Relaxed crystal structures

Sr2Bi2O2S3 (C2/m), relaxed in r2SCAN:
{"group": "C2/m", "cell": {"a": 13.143, "b": 3.981, "c": 9.514, "beta": 124.19}, "sites": [["Sr", "4i", 0.0981, 0, 0.3913], ["Bi", "4i", 0.3079, 0, 0.8642], ["O", "4i", 0.313, 0, 0.6509], ["S", "2a", 0, 0, 0], ["S", "4i", 0.3705, 0, 0.2865]]}

SrLaBiZnO6 (P21), relaxed in r2SCAN:
{"group": "P2_1", "cell": {"a": 5.725, "b": 5.828, "c": 8.152, "beta": 89.7}, "sites": [["La", "2a", 0.742, 0.05, -0.0005], ["Sr", "2a", 0.7616, 0.9607, 0.5015], ["Zn", "2a", 0.7526, 0.5046, 0.7467], ["Bi", "2a", 0.2493, 0.0028, 0.7457], ["O", "2a", 0.839, 0.4763, -0.0001], ["O", "2a", 0.6669, 0.5301, 0.5016], ["O", "2a", 0.4603, 0.29, 0.8068], ["O", "2a", 0.5412, 0.7938, 0.8055], ["O", "2a", 0.0541, 0.7018, 0.7163], ["O", "2a", 0.9498, 0.2031, 0.7174]]}

Sr2BiInO6 (P21/c), relaxed in r2SCAN:
{"group": "P2_1/n", "cell": {"a": 5.822, "b": 5.909, "c": 8.261, "beta": 89.96}, "sites": [["Sr", "4e", 0.9901, 0.0422, 0.2494], ["In", "2c", 0, 0.5, 0], ["Bi", "2b", 0.5, 0, 0], ["O", "4e", 0.0859, 0.4725, 0.2533], ["O", "4e", 0.7026, 0.2881, 0.0464], ["O", "4e", 0.7897, 0.7953, 0.0443]]}

Sr4Bi2O9 (P21/c), relaxed in r2SCAN:
{"group": "P2_1/c", "cell": {"a": 10.433, "b": 5.917, "c": 18.445, "beta": 125.56}, "sites": [["Sr", "4e", 0.2508, 0.9824, 0.0997], ["Sr", "4e", 0.2436, 0.982, 0.4321], ["Sr", "4e", 0.2543, 0.9933, 0.7691], ["Sr", "2c", 0, 0.5, 0], ["Sr", "2b", 0.5, 0.5, 0.5], ["Bi", "4e", -0.0001, 0.488, 0.3322], ["Bi", "4e", 0.5048, 0.4957, 0.1678], ["O", "4e", 0.2475, 0.0945, 0.2337], ["O", "4e", 0.2748, 0.1074, 0.5788], ["O", "4e", 0.2287, 0.1133, 0.8923], ["O", "4e", 0.0598, 0.7106, 0.1272], ["O", "4e", 0.0582, 0.6771, 0.4418], ["O", "4e", 0.0476, 0.7064, 0.7839], ["O", "4e", 0.4526, 0.6986, 0.2491], ["O", "4e", 0.4586, 0.7142, 0.5956], ["O", "4e", 0.4235, 0.6849, 0.8977]]}

Sr5Bi2SnO12 (P21/c), relaxed in r2SCAN:
{"group": "P2_1/c", "cell": {"a": 11.882, "b": 5.981, "c": 10.185, "beta": 124.87}, "sites": [["Sr", "4e", 0.1249, 0.0458, 0.246], ["Sr", "4e", 0.6185, 0.0437, 0.254], ["Sr", "2c", 0, 0.5, 0], ["Sn", "2d", 0.5, 0.5, 0], ["Bi", "4e", 0.2591, -0.0049, 0], ["O", "4e", 0.1925, 0.4576, 0.2684], ["O", "4e", 0.6592, 0.4728, 0.2441], ["O", "4e", 0.8467, 0.2974, 0.0404], ["O", "4e", 0.3873, 0.2914, 0.0531], ["O", "4e", 0.9063, 0.8272, 0.0401], ["O", "4e", 0.4303, 0.7858, 0.0502]]}

Sr10PbBi4HfO24 (P-1), relaxed in r2SCAN:
{"group": "P-1", "cell": {"a": 11.902, "b": 6.022, "c": 10.254, "alpha": 89.96, "beta": 124.94, "gamma": 90}, "sites": [["Sr", "2i", 0.1244, 0.0472, 0.2455], ["Sr", "2i", 0.1197, 0.4505, 0.744], ["Sr", "2i", 0.6217, 0.0437, 0.2589], ["Sr", "2i", 0.6177, 0.4564, 0.7517], ["Sr", "1c", 0, 0.5, 0], ["Sr", "1b", 0, 0, 0.5], ["Pb", "1e", 0.5, 0.5, 0], ["Hf", "1f", 0.5, 0, 0.5], ["Bi", "2i", 0.2569, 0.9938, 0.0009], ["Bi", "2i", 0.2568, 0.5041, 0.4971], ["O", "2i", 0.1926, 0.4577, 0.2676], ["O", "2i", 0.1934, 0.045, 0.7707], ["O", "2i", 0.6687, 0.467, 0.2539], ["O", "2i", 0.6586, 0.0272, 0.7438], ["O", "2i", 0.8467, 0.3001, 0.0418], ["O", "2i", 0.8532, 0.2075, 0.548], ["O", "2i", 0.3874, 0.2824, 0.0628], ["O", "2i", 0.3853, 0.2098, 0.5479], ["O", "2i", 0.9088, 0.8299, 0.04], ["O", "2i", 0.9073, 0.678, 0.544], ["O", "2i", 0.4316, 0.794, 0.0587], ["O", "2i", 0.4257, 0.7162, 0.5466]]}

Sr8Bi3SbO18 (P-1), relaxed in r2SCAN:
{"group": "P-1", "cell": {"a": 17.778, "b": 6.049, "c": 10.273, "alpha": 90, "beta": 124.54, "gamma": 89.95}, "sites": [["Sr", "2i", 0.0756, 0.0507, 0.2367], ["Sr", "2i", 0.0771, 0.4455, 0.7489], ["Sr", "2i", 0.4083, 0.0466, 0.2409], ["Sr", "2i", 0.414, 0.4523, 0.7474], ["Sr", "2i", 0.7481, 0.0474, 0.255], ["Sr", "2i", 0.7473, 0.4506, 0.7614], ["Sr", "1c", 0, 0.5, 0], ["Sr", "1b", 0, 0, 0.5], ["Sr", "1d", 0.5, 0, 0], ["Sr", "1h", 0.5, 0.5, 0.5], ["Sb", "2i", 0.1665, 0.9943, -0.0073], ["Bi", "2i", 0.1677, 0.5055, 0.4924], ["Bi", "2i", 0.3272, 0.4918, -0.0136], ["Bi", "2i", 0.3302, 0.0086, 0.4878], ["O", "2i", 0.1279, 0.4544, 0.2659], ["O", "2i", 0.1269, 0.038, 0.7751], ["O", "2i", 0.9047, 0.2758, 0.0498], ["O", "2i", 0.9051, 0.2072, 0.5558], ["O", "2i", 0.9344, 0.822, 0.0417], ["O", "2i", 0.9402, 0.6775, 0.5467], ["O", "2i", 0.4347, 0.4661, 0.22], ["O", "2i", 0.4403, 0.0374, 0.7211], ["O", "2i", 0.2491, 0.276, 0.0484], ["O", "2i", 0.2537, 0.21, 0.5534], ["O", "2i", 0.2765, 0.7968, 0.0421], ["O", "2i", 0.2842, 0.711, 0.5485], ["O", "2i", 0.7876, 0.4642, 0.2582], ["O", "2i", 0.7862, 0.0329, 0.7694], ["O", "2i", 0.6, 0.3086, 0.0654], ["O", "2i", 0.5995, 0.1914, 0.5681], ["O", "2i", 0.6303, 0.7842, 0.0682], ["O", "2i", 0.6308, 0.7122, 0.5686]]}

Sr10PbBi4HfO24 (P-1), relaxed in r2SCAN:
{"group": "P-1", "cell": {"a": 12.15, "b": 5.887, "c": 10.316, "alpha": 90.04, "beta": 125.3, "gamma": 90.11}, "sites": [["Sr", "2i", 0.1506, 0.9831, 0.2454], ["Sr", "2i", 0.6518, 0.9903, 0.2619], ["Sr", "2i", 0.3977, 0.5023, 0.2561], ["Sr", "2i", 0.8959, 0.5189, 0.2414], ["Sr", "1c", 0, 0.5, 0], ["Sr", "1b", 0, 0, 0.5], ["Pb", "1e", 0.5, 0.5, 0], ["Hf", "1f", 0.5, 0, 0.5], ["Bi", "2i", 0.2589, -0.0117, 0.0044], ["Bi", "2i", 0.2555, 0.4997, 0.5049], ["O", "2i", 0.124, 0.3934, 0.2739], ["O", "2i", 0.1909, 0.7125, 0.0605], ["O", "2i", 0.093, 0.1764, 0.9498], ["O", "2i", 0.5987, 0.4047, 0.2502], ["O", "2i", 0.6688, 0.7041, 0.0389], ["O", "2i", 0.5663, 0.1991, 0.9385], ["O", "2i", 0.8324, 0.1147, 0.2269], ["O", "2i", 0.8452, 0.6842, 0.4243], ["O", "2i", 0.1429, 0.7889, 0.4541], ["O", "2i", 0.3698, 0.0768, 0.2571], ["O", "2i", 0.3818, 0.7125, 0.4636], ["O", "2i", 0.6146, 0.787, 0.4572]]}

Sr10PbBi4HfO24 (P-1), relaxed in r2SCAN:
{"group": "P-1", "cell": {"a": 11.818, "b": 12.108, "c": 11.908, "alpha": 59.72, "beta": 60.44, "gamma": 90.22}, "sites": [["Sr", "2i", 0.1185, 0.8954, 0.2548], ["Sr", "2i", 0.6118, 0.8976, 0.253], ["Sr", "2i", 0.1244, 0.3972, 0.2519], ["Sr", "2i", 0.62, 0.4011, 0.2443], ["Sr", "2i", 0.8815, 0.1497, 0.2512], ["Sr", "2i", 0.3746, 0.1449, 0.2589], ["Sr", "2i", 0.884, 0.6574, 0.2389], ["Sr", "2i", 0.3844, 0.6451, 0.2489], ["Sr", "1a", 0, 0, 0], ["Sr", "1d", 0.5, 0, 0], ["Sr", "1b", 0, 0, 0.5], ["Sr", "1g", 0, 0.5, 0.5], ["Pb", "1c", 0, 0.5, 0], ["Pb", "1f", 0.5, 0, 0.5], ["Hf", "1e", 0.5, 0.5, 0], ["Hf", "1h", 0.5, 0.5, 0.5], ["Bi", "2i", 0.2546, 0.2559, -0.0071], ["Bi", "2i", 0.7426, 0.2529, 0.0023], ["Bi", "2i", 0.2579, 0.2506, 0.4995], ["Bi", "2i", 0.7531, 0.2627, 0.4896], ["O", "2i", 0.8052, 0.8445, 0.2704], ["O", "2i", 0.0851, 0.1474, 0.0391], ["O", "2i", 0.8657, 0.1437, 0.9427], ["O", "2i", 0.3134, 0.8366, 0.277], ["O", "2i", 0.5745, 0.128, 0.0651], ["O", "2i", 0.3796, 0.1527, 0.9289], ["O", "2i", 0.8229, 0.3567, 0.2467], ["O", "2i", 0.0846, 0.6266, 0.0414], ["O", "2i", 0.8641, 0.6168, 0.9606], ["O", "2i", 0.3432, 0.3667, 0.2452], ["O", "2i", 0.5814, 0.6156, 0.0453], ["O", "2i", 0.3813, 0.6215, 0.9536], ["O", "2i", 0.1869, 0.1203, 0.2258], ["O", "2i", 0.8504, 0.9148, 0.459], ["O", "2i", 0.9141, 0.1867, 0.4405], ["O", "2i", 0.1912, 0.6095, 0.2284], ["O", "2i", 0.8722, 0.4327, 0.4261], ["O", "2i", 0.9085, 0.683, 0.4586], ["O", "2i", 0.6737, 0.1122, 0.2495], ["O", "2i", 0.3773, 0.9133, 0.4527], ["O", "2i", 0.4311, 0.1771, 0.4422], ["O", "2i", 0.6626, 0.6016, 0.2583], ["O", "2i", 0.3856, 0.4229, 0.4483], ["O", "2i", 0.4219, 0.6623, 0.4595]]}
